Relaxed point defects in SbSF (Pna21)

Each is one defect in a periodic cell, named by the atoms that it adds and removes. Nearby atoms may have rearranged, and its site needn't be the most stable one. Unless it was free, the lattice is the bulk crystal's, which may come from another functional.

One Sb vacancy (F24S24Sb23), relaxed in r2SCAN+rVV10:
71
Lattice="-11.508 0 0 0 0 12.0051 17.2621 10.6006 0" pbc="T T T"
F 5.891 8.033 0.644
F 2.97 7.751 0.706
F 11.639 8.159 0.731
F 8.791 7.733 0.761
S -7.156 0.447 0.926
S 1.461 4.883 0.939
S 7.326 4.837 1.044
S -0.868 0.446 1.167
Sb -4.883 1.381 1.316
Sb 3.722 3.869 1.321
Sb -1.602 3.685 1.587
S 6.541 10.493 2.277
F -5.816 2.489 2.722
F -2.887 2.722 2.775
F 2.84 2.867 2.776
F -0.288 2.938 2.89
S 4.301 5.711 2.912
S -1.413 5.716 3.041
S 12.922 10.205 2.975
Sb 7.78 6.621 3.19
Sb 2.006 6.628 3.263
Sb 10.646 9.208 3.328
Sb 4.707 9.165 3.35
F 8.718 7.841 4.603
F 2.975 7.751 4.704
F 11.588 8.149 4.749
F 5.845 8.222 4.689
S -7.197 0.409 4.939
S 1.47 4.887 4.936
S 7.185 4.912 4.906
S -1.509 0.405 4.966
Sb 0.781 1.375 5.198
Sb -4.91 1.388 5.304
Sb 3.757 3.933 5.263
Sb -2.048 3.969 5.316
F -0.046 2.49 6.612
F 2.773 2.793 6.611
F -5.86 2.459 6.733
F -2.998 2.876 6.743
S 7.178 10.213 6.83
S 4.32 5.718 6.92
S -1.444 5.751 6.934
S 12.938 10.196 6.924
Sb 2.04 6.678 7.286
Sb 7.782 6.683 7.322
Sb 10.653 9.246 7.315
Sb 4.918 9.265 7.304
F 2.969 7.758 8.716
F 8.733 7.8 8.69
F 5.871 8.144 8.692
F 11.612 8.148 8.709
S -1.361 0.454 8.94
S 1.474 4.871 8.892
S -7.138 0.431 8.96
S 7.248 4.881 8.958
Sb -4.843 1.377 9.31
Sb -1.955 3.936 9.334
Sb 3.771 3.962 9.281
Sb 0.95 1.37 9.351
F -5.776 2.47 10.723
F -0.019 2.467 10.701
F -2.896 2.81 10.707
F 2.832 2.861 10.692
S 7.326 10.12 10.827
S -1.354 5.713 10.908
S 4.327 5.733 10.909
S 12.997 10.187 10.931
Sb 2.042 6.665 11.304
Sb 5.082 9.285 11.321
Sb 10.694 9.254 11.324
Sb 7.857 6.548 11.403
